Relaxed structures from a DFT study of BN(C(CH3)(NCH3))(CH3) adsorbed on Cu(111)

They can include metastable forms and reference structures, such as a clean host or a free molecule. Learned potentials proposed many of the starting structures, and made any amorphous part.

A slab (BC4Cu64H9N2), relaxed in rev-vdW-DF2 with the first 32 atoms held:
80
Lattice="10.2041 0 0 -5.102 8.837 0 0 0 27.5" pbc="T T F"
Cu 1.276 0.736 6
Cu 3.826 0.736 6
Cu 6.378 0.736 6
Cu 8.929 0.736 6
Cu 0 2.946 6
Cu 2.551 2.946 6
Cu 5.102 2.946 6
Cu 7.653 2.946 6
Cu -1.276 5.155 6
Cu 1.275 5.155 6
Cu 3.826 5.155 6
Cu 6.378 5.155 6
Cu -2.551 7.364 6
Cu 0 7.364 6
Cu 2.551 7.364 6
Cu 5.102 7.364 6
Cu 0 0 8.083
Cu 2.551 0 8.083
Cu 5.102 0 8.083
Cu 7.653 0 8.083
Cu -1.276 2.209 8.083
Cu 1.275 2.209 8.083
Cu 3.826 2.209 8.083
Cu 6.378 2.209 8.083
Cu -2.551 4.418 8.083
Cu 0 4.418 8.083
Cu 2.551 4.418 8.083
Cu 5.102 4.418 8.083
Cu -3.827 6.628 8.083
Cu -1.276 6.628 8.083
Cu 1.276 6.628 8.083
Cu 3.826 6.628 8.083
Cu 5.064 1.499 10.12
Cu 7.636 1.507 10.126
Cu -1.297 3.695 10.143
Cu 3.788 3.707 10.144
Cu -0.038 5.889 10.126
Cu 5.061 5.915 10.15
Cu -3.867 8.121 10.144
Cu -1.317 8.121 10.12
Cu -0.02 1.486 10.152
Cu 2.547 1.475 10.181
Cu 1.254 3.694 10.152
Cu 6.348 3.702 10.153
Cu -2.583 5.908 10.153
Cu 2.503 5.949 10.202
Cu 1.254 8.113 10.173
Cu 3.753 8.114 10.201
Cu 6.383 0.898 12.148
Cu 1.261 0.755 12.224
Cu 8.906 0.787 12.21
Cu 2.528 2.949 12.225
Cu -0.028 2.962 12.222
Cu 5.049 3.005 12.211
Cu 7.628 3.009 12.212
Cu -1.342 5.145 12.212
Cu 1.221 5.151 12.211
Cu 3.767 5.188 12.19
Cu 6.319 5.189 12.216
Cu -0.137 7.279 12.15
Cu -2.628 7.38 12.211
Cu 5.045 7.399 12.188
Cu 3.874 0.709 12.331
Cu 2.375 7.466 12.621
B 0.404 8.605 13.5
H 4.391 6.361 14.445
N 2.567 7.372 14.648
N 0.577 8.514 14.93
H 3.896 0.733 15.115
C 3.726 6.715 15.246
C 1.678 7.885 15.463
C 4.649 0.286 15.777
H 3.435 5.837 15.85
H 4.308 7.404 15.883
H 5.069 1.085 16.407
H -0.952 8.37 16.406
C 1.835 7.808 16.955
H 1.953 6.76 17.269
H 2.749 8.338 17.266
H 0.989 8.236 17.496

A slab (BC4Cu64H9N2), relaxed in rev-vdW-DF2 with the first 32 atoms held:
80
Lattice="10.2041 0 0 -5.102 8.837 0 0 0 27.5" pbc="T T F"
Cu 1.276 0.736 6
Cu 3.826 0.736 6
Cu 6.378 0.736 6
Cu 8.929 0.736 6
Cu 0 2.946 6
Cu 2.551 2.946 6
Cu 5.102 2.946 6
Cu 7.653 2.946 6
Cu -1.276 5.155 6
Cu 1.275 5.155 6
Cu 3.826 5.155 6
Cu 6.378 5.155 6
Cu -2.551 7.364 6
Cu 0 7.364 6
Cu 2.551 7.364 6
Cu 5.102 7.364 6
Cu 0 0 8.083
Cu 2.551 0 8.083
Cu 5.102 0 8.083
Cu 7.653 0 8.083
Cu -1.276 2.209 8.083
Cu 1.275 2.209 8.083
Cu 3.826 2.209 8.083
Cu 6.378 2.209 8.083
Cu -2.551 4.418 8.083
Cu 0 4.418 8.083
Cu 2.551 4.418 8.083
Cu 5.102 4.418 8.083
Cu -3.827 6.628 8.083
Cu -1.276 6.628 8.083
Cu 1.276 6.628 8.083
Cu 3.826 6.628 8.083
Cu 2.519 1.488 10.138
Cu 6.346 3.699 10.141
Cu -3.856 8.118 10.141
Cu -1.308 8.118 10.137
Cu -0.02 1.483 10.165
Cu 5.057 1.488 10.16
Cu 7.62 1.494 10.151
Cu -1.311 3.701 10.151
Cu 1.242 3.699 10.153
Cu 3.796 3.701 10.152
Cu -2.588 5.928 10.166
Cu -0.036 5.911 10.156
Cu 2.518 5.909 10.158
Cu 5.07 5.909 10.151
Cu 1.24 8.12 10.159
Cu 3.794 8.12 10.153
Cu 3.786 0.768 12.246
Cu 6.337 0.761 12.214
Cu 8.883 0.761 12.215
Cu -0.047 2.97 12.215
Cu 2.51 2.973 12.208
Cu 5.067 2.973 12.213
Cu 7.61 2.97 12.22
Cu -1.318 5.178 12.213
Cu 1.235 5.175 12.219
Cu 3.784 5.176 12.221
Cu 6.333 5.169 12.204
Cu -0.035 7.382 12.225
Cu 2.511 7.386 12.22
Cu 5.052 7.381 12.207
Cu 1.229 0.761 12.272
Cu -2.598 7.389 12.275
B 2.532 0.024 13.705
H 3.342 2.122 14.795
H -2.826 6.34 14.898
H 5.73 6.972 14.953
N 2.518 0.214 15.1
C 3.018 1.496 15.635
C -3.565 6.82 15.559
C -3.049 8.13 16.075
H 2.22 1.998 16.198
H 3.861 1.311 16.314
H 6.401 6.134 16.378
N -2.985 8.508 17.296
H 5.697 7.347 18.239
H -2.853 6.702 18.414
C -3.446 7.632 18.356
H -3.343 8.153 19.316
